Relaxed structures from a DFT study of Hf(OiPr)4 adsorbed on amorphous Al2O3 with 7.2 OH per nm²

They can include metastable forms and reference structures, such as a clean host or a free molecule. Learned potentials proposed many of the starting structures, and made any amorphous part.

A slab (Al72C12H56HfO126), relaxed in r2SCAN+rVV10 with the first 104 atoms held:
267
Lattice="14.9465 0 0 -0.4733 14.8365 0 0 0 36" pbc="T T F"
H 10.179 3.767 5
H 2.469 11.185 5
H 1.038 0.044 5.199
H 8.275 7.462 5.199
H 3.041 3.541 5.731
H 10.277 10.959 5.731
O 0.355 0.411 5.761
O 10.582 3.503 5.829
O 7.592 7.829 5.761
O 2.872 10.921 5.829
H 12.92 3.476 6.071
H 5.21 10.895 6.071
O 3.419 3.941 6.52
O 10.655 11.36 6.52
H 5.532 0.909 6.611
H 12.769 8.327 6.611
O 12.959 4.206 6.703
H 6.51 6.627 6.696
O 5.249 11.624 6.703
H 13.746 14.045 6.696
O 0.907 3.279 6.923
O 9.609 5.759 6.856
O 8.144 10.697 6.923
O 1.899 13.177 6.856
O 2.869 1.349 7.008
O 5.553 1.782 7.013
O 10.105 8.767 7.008
O 12.79 9.2 7.013
O 9.796 0.95 7.106
Al 0.861 1.464 7.097
Al 9.611 2.621 7.104
O 7.967 3.343 7.13
Al 11.228 4.802 7.081
O 2.086 8.368 7.106
Al 8.097 8.883 7.097
Al 1.901 10.039 7.104
O 0.257 10.761 7.13
Al 3.518 12.22 7.081
O 6.423 5.827 7.281
O 13.659 13.245 7.281
Al 8.091 5.105 7.485
Al 0.382 12.523 7.485
Al 4.02 2.601 7.626
O 11.853 6.381 7.639
Al 11.257 10.019 7.626
O 4.143 13.8 7.639
O 14.057 1.818 7.656
O 6.348 9.236 7.656
Al 2.06 4.405 7.78
Al 10.14 7.227 7.85
Al 9.296 11.824 7.78
Al 2.43 14.646 7.85
Al 14.329 3.701 7.858
Al 6.62 11.12 7.858
O 3.364 5.818 8.201
O 10.601 13.236 8.201
Al 6.812 2.434 8.336
O 10.482 3.667 8.326
Al 14.049 9.853 8.336
O 2.772 11.086 8.326
Al 10.332 0.011 8.432
O 1.192 0.202 8.424
Al 2.622 7.429 8.432
O 8.428 7.62 8.424
O 5.396 3.583 8.509
O 0.506 5.039 8.528
Al 5.085 5.312 8.5
O 12.633 11.001 8.509
O 7.743 12.458 8.528
Al 12.322 12.73 8.5
O 2.82 3.28 8.972
O 10.057 10.698 8.972
Al 12.64 7.015 9.114
Al 4.93 14.433 9.114
O 6.635 0.832 9.174
Al 13.199 1.683 9.16
O 8.344 5.219 9.245
O 13.872 8.251 9.174
Al 5.489 9.102 9.16
O 0.634 12.637 9.245
O 11.574 0.961 9.329
O 3.864 8.38 9.329
O 13.266 3.426 9.36
O 5.556 10.844 9.36
O 3.74 0.205 9.503
O 10.977 7.623 9.503
O 8.234 2.634 9.619
O 0.524 10.053 9.619
Al 7.493 6.851 9.739
O 1.411 7.275 9.674
Al -0.216 14.27 9.739
O 8.648 14.694 9.674
Al 9.451 3.925 9.782
Al 1.741 11.344 9.782
O 5.783 6.028 9.955
O 13.02 13.446 9.955
O 13.334 5.786 10.122
O 5.624 13.205 10.122
Al 0.323 5.853 10.183
Al 7.559 13.271 10.183
O 14.385 0.993 10.252
O 6.675 8.411 10.252
Al 7.978 1.094 10.604
Al 0.268 8.512 10.604
Al 2.659 3.538 10.645
Al 9.889 10.976 10.645
Al 12.508 4.332 10.701
Al 4.818 11.744 10.711
O 3.005 11.906 10.936
O 10.703 4.466 10.954
Al 2.927 0.392 11.084
Al 11.045 0.922 11.082
Al 10.175 7.832 11.087
Al 3.336 8.331 11.078
O 1.123 4.37 11.191
O 8.618 6.934 11.214
O 8.353 11.801 11.207
O 0.893 14.351 11.232
O 3.998 4.328 11.505
O 11.238 11.762 11.501
O 9.547 1.703 11.57
O 2.813 2.076 11.568
O 0.136 6.919 11.616
O 1.841 9.121 11.559
O 4.655 9.444 11.649
O 10.066 9.521 11.573
O 7.387 14.34 11.615
O 6.605 1.696 11.737
O 12.36 2.046 11.669
Al 5.18 5.748 11.687
Al 12.416 13.175 11.686
O 13.882 9.12 11.777
Al 13.954 1.246 11.897
Al 6.25 8.656 11.899
O 3.713 6.907 12.054
O 10.957 14.342 12.061
O 11.382 7.197 12.177
O 3.607 14.566 12.234
O 6.634 4.763 12.323
O 13.886 12.203 12.334
O 12.693 4.535 12.515
O 6.224 7.065 12.53
O 5.029 11.932 12.507
O 13.458 14.495 12.537
Al 7.811 6.292 12.714
Al 0.093 13.706 12.73
Al 5.408 0.771 12.754
Al 6.635 3.099 12.819
Al 10.827 4.875 12.812
Al 12.657 8.216 12.781
Al 13.89 10.54 12.833
Al 3.209 12.333 12.784
Al 0.675 3.85 12.87
Al 7.887 11.283 12.895
O 14.488 2.507 12.972
O 6.776 9.921 12.973
Al 10.896 10.848 13.042
Al 3.676 3.447 13.059
Al 9.479 2.054 13.315
O 9.096 5.165 13.342
Al 0.33 6.886 13.32
Al 1.784 9.497 13.301
Al 7.561 14.293 13.316
Al 4.829 10.23 13.403
O 1.444 12.639 13.381
O 5.048 2.436 13.494
Al 12.545 2.797 13.463
O 10.787 3.185 13.539
O 12.3 9.884 13.498
O 3.082 10.632 13.487
H 8.678 4.257 13.652
H 1.037 11.706 13.671
O 8.064 2.917 13.788
O 2.052 3.126 13.777
O 0.098 5.209 13.803
O 0.389 10.396 13.78
O 9.281 10.546 13.773
O 9.489 0.328 13.878
O 3.972 5.085 13.915
Al 3.489 6.99 13.922
O 13.618 7.226 13.92
O 8.553 7.472 13.927
O 1.771 7.767 13.856
O 11.186 12.507 13.911
O 7.348 12.634 13.873
Al 10.728 14.399 13.929
O 5.923 14.687 13.883
O 1.254 0.023 14.027
Al 13.151 5.448 14.092
O 12.288 1.103 14.181
O 4.553 8.524 14.151
O 11.374 5.772 14.341
Al 5.538 12.947 14.426
O 3.714 13.109 14.381
Al 1.523 1.661 14.659
Al 8.72 9.078 14.65
Al 2.201 13.955 14.794
O 13.103 3.802 14.944
H 3.991 5.048 14.889
Al 9.851 6.539 14.877
H 11.219 12.458 14.883
O 5.31 11.098 14.977
H 12.484 1.023 15.124
H 4.75 8.508 15.098
O 3.05 0.886 15.311
H 13.917 3.432 15.342
O 10.217 8.323 15.397
H 6.132 10.69 15.37
O 3.508 6.673 15.678
O 7.515 9.707 15.724
O 10.828 14.128 15.705
H 3.791 1.197 15.837
O 0.381 2.257 15.82
H 5.787 1.126 16.12
H 10.768 8.612 16.124
H 1.374 8.957 16.064
H 2.901 7.161 16.234
O 5.544 13.261 16.232
H 7.192 14.477 16.233
O 9.181 5.859 16.302
H 0.236 11.134 16.311
O 2.058 13.091 16.311
H 10.12 14.453 16.259
H 9.308 4.934 16.508
H 0.154 1.75 16.599
H 7.33 9.41 16.616
O 2.745 10.307 16.732
Hf 3.973 11.812 16.86
C 6.343 14.242 16.893
C 1.573 9.569 16.958
C 6.008 0.679 17.093
H 1.698 13.394 17.146
C 0.378 10.486 17.174
H 14.416 9.896 17.324
H 4.784 8.233 17.471
H 5.082 0.439 17.626
H 6.563 1.415 17.678
O 5.34 10.759 17.799
H 6.513 8.201 17.859
H 2.648 8.012 18.037
H 7.451 12.758 17.988
C 1.756 8.63 18.145
H 0.543 11.104 18.062
C 6.895 13.675 18.187
H 0.889 7.974 18.256
C 5.514 8.396 18.265
O 3.453 12.749 18.508
H 7.555 14.399 18.669
C 5.399 9.805 18.834
H 6.083 13.431 18.873
H 5.343 7.647 19.042
H 1.867 9.208 19.065
H 7.505 10.085 19.182
H 4.468 9.855 19.421
C 6.572 10.119 19.752
C 3.629 12.766 19.903
H 4.479 14.759 19.939
H 4.588 12.285 20.149
H 2.721 14.704 20.144
H 2.491 10.956 20.199
H 6.478 11.117 20.182
H 1.545 12.443 20.351
C 3.66 14.204 20.398
H 6.639 9.392 20.564
C 2.511 11.98 20.571
H 3.787 14.24 21.482
H 2.643 11.953 21.655

A slab (Al72C12H56HfO126), relaxed in r2SCAN+rVV10 with the first 104 atoms held:
267
Lattice="14.9465 0 0 -0.4733 14.8365 0 0 0 36" pbc="T T F"
H 10.179 3.767 5
H 2.469 11.185 5
H 1.038 0.044 5.199
H 8.275 7.462 5.199
H 3.041 3.541 5.731
H 10.277 10.959 5.731
O 0.355 0.411 5.761
O 10.582 3.503 5.829
O 7.592 7.829 5.761
O 2.872 10.921 5.829
H 12.92 3.476 6.071
H 5.21 10.895 6.071
O 3.419 3.941 6.52
O 10.655 11.36 6.52
H 5.532 0.909 6.611
H 12.769 8.327 6.611
O 12.959 4.206 6.703
H 6.51 6.627 6.696
O 5.249 11.624 6.703
H 13.746 14.045 6.696
O 0.907 3.279 6.923
O 9.609 5.759 6.856
O 8.144 10.697 6.923
O 1.899 13.177 6.856
O 2.869 1.349 7.008
O 5.553 1.782 7.013
O 10.105 8.767 7.008
O 12.79 9.2 7.013
O 9.796 0.95 7.106
Al 0.861 1.464 7.097
Al 9.611 2.621 7.104
O 7.967 3.343 7.13
Al 11.228 4.802 7.081
O 2.086 8.368 7.106
Al 8.097 8.883 7.097
Al 1.901 10.039 7.104
O 0.257 10.761 7.13
Al 3.518 12.22 7.081
O 6.423 5.827 7.281
O 13.659 13.245 7.281
Al 8.091 5.105 7.485
Al 0.382 12.523 7.485
Al 4.02 2.601 7.626
O 11.853 6.381 7.639
Al 11.257 10.019 7.626
O 4.143 13.8 7.639
O 14.057 1.818 7.656
O 6.348 9.236 7.656
Al 2.06 4.405 7.78
Al 10.14 7.227 7.85
Al 9.296 11.824 7.78
Al 2.43 14.646 7.85
Al 14.329 3.701 7.858
Al 6.62 11.12 7.858
O 3.364 5.818 8.201
O 10.601 13.236 8.201
Al 6.812 2.434 8.336
O 10.482 3.667 8.326
Al 14.049 9.853 8.336
O 2.772 11.086 8.326
Al 10.332 0.011 8.432
O 1.192 0.202 8.424
Al 2.622 7.429 8.432
O 8.428 7.62 8.424
O 5.396 3.583 8.509
O 0.506 5.039 8.528
Al 5.085 5.312 8.5
O 12.633 11.001 8.509
O 7.743 12.458 8.528
Al 12.322 12.73 8.5
O 2.82 3.28 8.972
O 10.057 10.698 8.972
Al 12.64 7.015 9.114
Al 4.93 14.433 9.114
O 6.635 0.832 9.174
Al 13.199 1.683 9.16
O 8.344 5.219 9.245
O 13.872 8.251 9.174
Al 5.489 9.102 9.16
O 0.634 12.637 9.245
O 11.574 0.961 9.329
O 3.864 8.38 9.329
O 13.266 3.426 9.36
O 5.556 10.844 9.36
O 3.74 0.205 9.503
O 10.977 7.623 9.503
O 8.234 2.634 9.619
O 0.524 10.053 9.619
Al 7.493 6.851 9.739
O 1.411 7.275 9.674
Al -0.216 14.27 9.739
O 8.648 14.694 9.674
Al 9.451 3.925 9.782
Al 1.741 11.344 9.782
O 5.783 6.028 9.955
O 13.02 13.446 9.955
O 13.334 5.786 10.122
O 5.624 13.205 10.122
Al 0.323 5.853 10.183
Al 7.559 13.271 10.183
O 14.385 0.993 10.252
O 6.675 8.411 10.252
Al 7.978 1.094 10.604
Al 0.268 8.512 10.604
Al 2.66 3.535 10.647
Al 9.888 10.978 10.645
Al 12.508 4.332 10.701
Al 4.816 11.744 10.703
O 3.006 11.916 10.925
O 10.703 4.464 10.955
Al 2.926 0.389 11.083
Al 11.044 0.923 11.082
Al 10.176 7.834 11.088
Al 3.333 8.329 11.077
O 1.124 4.367 11.191
O 8.619 6.934 11.215
O 8.355 11.806 11.209
O 0.89 14.354 11.235
O 3.997 4.327 11.51
O 11.238 11.761 11.5
O 9.546 1.702 11.573
O 2.816 2.071 11.567
O 0.137 6.918 11.617
O 1.839 9.119 11.562
O 4.655 9.442 11.637
O 10.065 9.523 11.576
O 7.382 14.341 11.617
O 6.599 1.691 11.742
O 12.359 2.045 11.67
Al 5.181 5.749 11.687
Al 12.414 13.174 11.687
O 13.884 9.121 11.779
Al 13.954 1.246 11.895
Al 6.249 8.655 11.897
O 3.716 6.907 12.056
O 10.954 14.342 12.059
O 11.385 7.202 12.176
O 3.602 14.556 12.241
O 6.63 4.761 12.327
O 13.886 12.205 12.337
O 12.693 4.533 12.514
O 6.225 7.064 12.532
O 5.032 11.935 12.489
O 13.454 14.497 12.537
Al 7.812 6.293 12.716
Al 0.088 13.706 12.732
Al 5.405 0.767 12.762
Al 6.632 3.096 12.823
Al 10.826 4.87 12.814
Al 12.66 8.218 12.783
Al 13.894 10.541 12.834
Al 3.22 12.348 12.77
Al 0.674 3.85 12.87
Al 7.882 11.287 12.895
O 14.488 2.507 12.972
O 6.773 9.926 12.959
Al 10.895 10.844 13.041
Al 3.676 3.455 13.066
Al 9.479 2.05 13.319
O 9.096 5.162 13.341
Al 0.335 6.888 13.321
Al 1.793 9.503 13.308
Al 7.553 14.295 13.319
Al 4.829 10.24 13.378
O 1.452 12.647 13.37
O 5.043 2.435 13.501
Al 12.546 2.795 13.463
O 10.787 3.183 13.541
O 12.303 9.886 13.499
O 3.085 10.645 13.462
H 8.677 4.255 13.651
H 1.05 11.714 13.664
O 8.063 2.914 13.788
O 2.052 3.123 13.775
O 0.1 5.21 13.802
O 0.394 10.402 13.781
O 9.277 10.549 13.776
O 9.486 0.322 13.88
O 3.961 5.089 13.926
Al 3.496 6.999 13.926
O 13.622 7.227 13.92
O 8.556 7.471 13.929
O 1.776 7.769 13.86
O 11.189 12.508 13.905
O 7.34 12.636 13.881
Al 10.729 14.4 13.926
O 5.918 14.69 13.905
O 1.238 0.014 14.047
Al 13.153 5.449 14.089
O 4.55 8.541 14.14
O 12.285 1.103 14.185
O 11.376 5.771 14.338
O 3.718 13.099 14.388
Al 5.534 12.955 14.462
Al 1.53 1.656 14.657
Al 8.72 9.078 14.655
Al 2.201 13.943 14.782
O 13.106 3.802 14.944
H 3.986 5.055 14.9
Al 9.856 6.542 14.879
H 11.248 12.469 14.877
O 5.311 11.095 14.957
H 12.408 1.044 15.143
H 4.711 8.553 15.094
O 3.073 0.877 15.28
H 13.922 3.437 15.34
O 10.223 8.327 15.394
H 6.131 10.678 15.35
H 3.878 1.227 15.666
O 3.538 6.691 15.684
O 7.52 9.721 15.719
O 10.844 14.152 15.706
O 0.408 2.258 15.833
H 10.759 8.61 16.134
H 1.262 8.816 16.112
H 0.161 11.03 16.246
H 10.06 14.295 16.236
O 9.191 5.863 16.305
H 2.996 7.238 16.253
H 8.14 12.781 16.319
O 2.055 13.07 16.294
O 5.478 13.246 16.276
H 7.222 0.007 16.375
H 9.316 4.939 16.512
O 2.681 10.219 16.524
H 0.114 1.707 16.559
H 7.213 9.381 16.562
Hf 3.934 11.694 16.812
C 1.533 9.51 16.923
C 6.468 13.985 17.003
C 0.355 10.449 17.146
H 1.511 13.269 17.054
C 7.69 13.117 17.256
H 14.404 9.879 17.398
O 5.333 10.531 17.608
H 5.232 7.911 17.684
H 7.397 12.23 17.82
H 8.437 13.669 17.834
H 0.576 11.127 17.976
H 5.423 0.216 18.109
H 2.707 8.069 18.057
C 1.82 8.695 18.178
H 6.857 8.344 18.256
C 5.876 14.506 18.297
H 0.973 8.051 18.426
C 5.791 8.355 18.511
O 3.421 12.348 18.55
H 7.054 0.338 18.795
C 5.31 9.771 18.796
H 2.345 14.729 18.818
H 2.003 9.365 19.021
H 5.652 13.673 18.965
H 4.277 9.708 19.166
H 1.058 13.546 19.163
H 5.668 7.715 19.388
H 7.197 10.513 19.535
C 1.984 13.993 19.539
C 3.034 12.911 19.768
C 6.156 10.45 19.863
H 5.791 11.462 20.046
H 3.916 13.386 20.226
H 1.631 11.362 20.3
H 1.746 14.51 20.471
C 2.526 11.834 20.714
H 6.125 9.893 20.803
H 3.285 11.065 20.859
H 2.271 12.26 21.687

A slab (Al72C12H56HfO126), relaxed in r2SCAN+rVV10 with the first 104 atoms held:
267
Lattice="14.9465 0 0 -0.4733 14.8365 0 0 0 36" pbc="T T F"
H 10.179 3.767 5
H 2.469 11.185 5
H 1.038 0.044 5.199
H 8.275 7.462 5.199
H 3.041 3.541 5.731
H 10.277 10.959 5.731
O 0.355 0.411 5.761
O 10.582 3.503 5.829
O 7.592 7.829 5.761
O 2.872 10.921 5.829
H 12.92 3.476 6.071
H 5.21 10.895 6.071
O 3.419 3.941 6.52
O 10.655 11.36 6.52
H 5.532 0.909 6.611
H 12.769 8.327 6.611
O 12.959 4.206 6.703
H 6.51 6.627 6.696
O 5.249 11.624 6.703
H 13.746 14.045 6.696
O 0.907 3.279 6.923
O 9.609 5.759 6.856
O 8.144 10.697 6.923
O 1.899 13.177 6.856
O 2.869 1.349 7.008
O 5.553 1.782 7.013
O 10.105 8.767 7.008
O 12.79 9.2 7.013
O 9.796 0.95 7.106
Al 0.861 1.464 7.097
Al 9.611 2.621 7.104
O 7.967 3.343 7.13
Al 11.228 4.802 7.081
O 2.086 8.368 7.106
Al 8.097 8.883 7.097
Al 1.901 10.039 7.104
O 0.257 10.761 7.13
Al 3.518 12.22 7.081
O 6.423 5.827 7.281
O 13.659 13.245 7.281
Al 8.091 5.105 7.485
Al 0.382 12.523 7.485
Al 4.02 2.601 7.626
O 11.853 6.381 7.639
Al 11.257 10.019 7.626
O 4.143 13.8 7.639
O 14.057 1.818 7.656
O 6.348 9.236 7.656
Al 2.06 4.405 7.78
Al 10.14 7.227 7.85
Al 9.296 11.824 7.78
Al 2.43 14.646 7.85
Al 14.329 3.701 7.858
Al 6.62 11.12 7.858
O 3.364 5.818 8.201
O 10.601 13.236 8.201
Al 6.812 2.434 8.336
O 10.482 3.667 8.326
Al 14.049 9.853 8.336
O 2.772 11.086 8.326
Al 10.332 0.011 8.432
O 1.192 0.202 8.424
Al 2.622 7.429 8.432
O 8.428 7.62 8.424
O 5.396 3.583 8.509
O 0.506 5.039 8.528
Al 5.085 5.312 8.5
O 12.633 11.001 8.509
O 7.743 12.458 8.528
Al 12.322 12.73 8.5
O 2.82 3.28 8.972
O 10.057 10.698 8.972
Al 12.64 7.015 9.114
Al 4.93 14.433 9.114
O 6.635 0.832 9.174
Al 13.199 1.683 9.16
O 8.344 5.219 9.245
O 13.872 8.251 9.174
Al 5.489 9.102 9.16
O 0.634 12.637 9.245
O 11.574 0.961 9.329
O 3.864 8.38 9.329
O 13.266 3.426 9.36
O 5.556 10.844 9.36
O 3.74 0.205 9.503
O 10.977 7.623 9.503
O 8.234 2.634 9.619
O 0.524 10.053 9.619
Al 7.493 6.851 9.739
O 1.411 7.275 9.674
Al -0.216 14.27 9.739
O 8.648 14.694 9.674
Al 9.451 3.925 9.782
Al 1.741 11.344 9.782
O 5.783 6.028 9.955
O 13.02 13.446 9.955
O 13.334 5.786 10.122
O 5.624 13.205 10.122
Al 0.323 5.853 10.183
Al 7.559 13.271 10.183
O 14.385 0.993 10.252
O 6.675 8.411 10.252
Al 7.978 1.094 10.604
Al 0.268 8.512 10.604
Al 2.658 3.54 10.645
Al 9.888 10.977 10.645
Al 12.508 4.332 10.7
Al 4.818 11.742 10.708
O 3.005 11.908 10.933
O 10.704 4.464 10.955
Al 2.927 0.395 11.081
Al 11.045 0.921 11.082
Al 10.177 7.832 11.088
Al 3.336 8.33 11.077
O 1.121 4.369 11.192
O 8.621 6.932 11.211
O 8.355 11.803 11.209
O 0.893 14.353 11.234
O 3.995 4.329 11.508
O 11.239 11.76 11.501
O 9.547 1.702 11.571
O 2.809 2.078 11.568
O 0.139 6.919 11.619
O 1.84 9.12 11.559
O 4.652 9.449 11.64
O 10.066 9.522 11.575
O 7.386 14.34 11.617
O 6.606 1.696 11.739
O 12.36 2.045 11.67
Al 5.18 5.748 11.686
Al 12.416 13.173 11.686
O 13.88 9.12 11.774
Al 13.953 1.244 11.897
Al 6.243 8.656 11.899
O 3.719 6.91 12.057
O 10.957 14.34 12.062
O 11.385 7.198 12.175
O 3.614 14.572 12.223
O 6.633 4.761 12.324
O 13.885 12.201 12.336
O 12.694 4.533 12.515
O 6.228 7.063 12.528
O 5.03 11.93 12.501
O 13.459 14.493 12.537
Al 7.814 6.288 12.709
Al 0.093 13.702 12.73
Al 5.41 0.771 12.755
Al 6.634 3.098 12.822
Al 10.827 4.872 12.812
Al 12.661 8.214 12.78
Al 13.889 10.537 12.832
Al 3.212 12.338 12.777
Al 0.675 3.846 12.87
Al 7.884 11.286 12.897
O 14.488 2.503 12.976
O 6.773 9.925 12.967
Al 10.892 10.84 13.04
Al 3.671 3.446 13.061
Al 9.479 2.052 13.316
O 9.097 5.159 13.338
Al 0.34 6.884 13.323
Al 1.786 9.496 13.301
Al 7.561 14.293 13.318
Al 4.829 10.24 13.396
O 1.446 12.636 13.374
O 5.046 2.437 13.495
Al 12.546 2.795 13.464
O 10.788 3.183 13.541
O 12.3 9.88 13.498
O 3.082 10.634 13.485
H 8.678 4.253 13.65
H 1.044 11.706 13.664
O 8.063 2.914 13.791
O 2.048 3.115 13.779
O 0.1 5.207 13.803
O 0.387 10.388 13.78
O 9.276 10.542 13.777
O 9.491 0.326 13.88
O 3.953 5.083 13.921
Al 3.503 6.997 13.931
O 13.625 7.225 13.92
O 8.56 7.466 13.919
O 1.783 7.766 13.859
O 11.178 12.502 13.911
O 7.342 12.635 13.88
Al 10.729 14.395 13.93
O 5.928 14.695 13.894
O 1.249 0.008 14.042
Al 13.154 5.449 14.09
O 4.574 8.536 14.137
O 12.289 1.101 14.182
O 11.375 5.775 14.339
Al 5.532 12.958 14.441
O 3.72 13.128 14.358
Al 8.705 9.072 14.645
Al 1.515 1.652 14.662
Al 2.208 13.945 14.8
O 13.102 3.803 14.944
H 4.005 5.043 14.893
Al 9.851 6.538 14.878
H 11.207 12.448 14.883
O 5.301 11.103 14.984
H 12.505 1.016 15.12
H 4.884 8.478 15.05
O 3.041 0.882 15.32
H 13.914 3.432 15.345
O 10.196 8.324 15.414
H 6.129 10.678 15.356
O 3.568 6.679 15.681
O 7.454 9.665 15.682
O 10.828 14.119 15.705
H 3.787 1.201 15.832
O 0.37 2.246 15.822
H 1.343 8.97 16.054
H 5.719 1.118 16.154
H 10.73 8.609 16.154
H 0.249 11.178 16.242
O 5.528 13.259 16.249
O 9.187 5.845 16.299
H 3.177 7.311 16.284
O 2.119 13.074 16.319
H 7.154 14.502 16.273
H 10.138 14.481 16.26
H 9.31 4.916 16.487
H 0.173 1.761 16.623
H 7.298 9.456 16.605
O 2.728 10.294 16.745
C 1.531 9.589 16.945
Hf 4.032 11.728 16.902
C 6.302 14.25 16.922
C 5.95 0.674 17.126
C 0.352 10.536 17.115
H 1.531 13.226 17.057
H 14.372 9.97 17.242
H 5.03 0.422 17.663
H 6.498 1.417 17.708
O 5.451 10.616 17.712
H 0.502 11.153 18.007
H 7.415 12.782 18.03
H 2.545 8.037 18.084
C 1.654 8.664 18.148
H 0.778 8.015 18.226
C 6.846 13.692 18.223
H 7.385 8.851 18.513
H 7.958 10.539 18.494
O 3.651 12.584 18.587
H 2.237 14.815 18.625
H 7.498 14.421 18.709
H 6.028 13.445 18.902
H 4.976 8.351 19.04
C 7.312 9.825 19.009
C 5.867 10.309 19.02
H 1.731 9.252 19.066
H 1.177 13.504 19.203
C 2.037 14.134 19.455
C 4.951 9.266 19.638
H 5.815 11.226 19.629
H 3.925 9.63 19.662
C 3.254 13.262 19.742
H 7.686 9.697 20.026
H 4.08 13.922 20.055
H 1.768 14.728 20.33
H 2.17 11.594 20.563
H 5.262 9.024 20.658
C 2.974 12.272 20.862
H 3.862 11.675 21.076
H 2.673 12.789 21.774
